Relaxed crystal structures

Cs2RbGdCl6 (Fm-3m), relaxed in r2SCAN:
{"group": "Fm-3m", "cell": {"a": 11.491}, "sites": [["Cs", "8c", 0.25, 0.25, 0.25], ["Rb", "4a", 0, 0, 0], ["Gd", "4b", 0.5, 0.5, 0.5], ["Cl", "24e", 0.2688, 0, 0]]}

GdCl3 (P63/m), relaxed in r2SCAN:
{"group": "P6_3/m", "cell": {"a": 7.447, "c": 4.088}, "sites": [["Gd", "2c", "1/3", "2/3", 0.25], ["Cl", "6h", 0.392, 0.3027, 0.25]]}

GdCl3 (Cmcm), relaxed in r2SCAN:
{"group": "Cmcm", "cell": {"a": 3.872, "b": 12.234, "c": 8.571}, "sites": [["Gd", "4c", 0, 0.242, 0.25], ["Cl", "4c", 0, 0.5894, 0.25], ["Cl", "8f", 0, 0.1508, 0.5668]]}

GdCl3 (P63/mmc), relaxed in r2SCAN:
{"group": "P6_3/mmc", "cell": {"a": 4.945, "c": 8.555}, "sites": [["Gd", "2c", "1/3", "2/3", 0.25], ["Cl", "2b", 0, 0, 0.25], ["Cl", "4f", "1/3", "2/3", 0.5743]]}

Gd2Cl7 (P1), relaxed in r2SCAN:
{"group": "P1", "cell": {"a": 3.858, "b": 7.68, "c": 8.726, "alpha": 71.05, "beta": 86.16, "gamma": 89.91}, "sites": [["Gd", "1a", 0, 0, 0], ["Gd", "1a", 0.4691, 0.4207, 0.2317], ["Cl", "1a", 0.0012, 0.6089, 0.0159], ["Cl", "1a", 0.4674, 0.8111, 0.2165], ["Cl", "1a", 0.5074, 0.2766, 0.9549], ["Cl", "1a", 0.5319, 0.9719, 0.7856], ["Cl", "1a", 0.7469, 0.7081, 0.6137], ["Cl", "1a", 0.9368, 0.4466, 0.4477], ["Cl", "1a", 0.9615, 0.1443, 0.2775]]}

CsCl4 (Pm-3m), relaxed in r2SCAN:
{"group": "Pm-3m", "cell": {"a": 5.225}, "sites": [["Cs", "1a", 0, 0, 0], ["Cl", "1b", 0.5, 0.5, 0.5], ["Cl", "3c", 0, 0.5, 0.5]]}
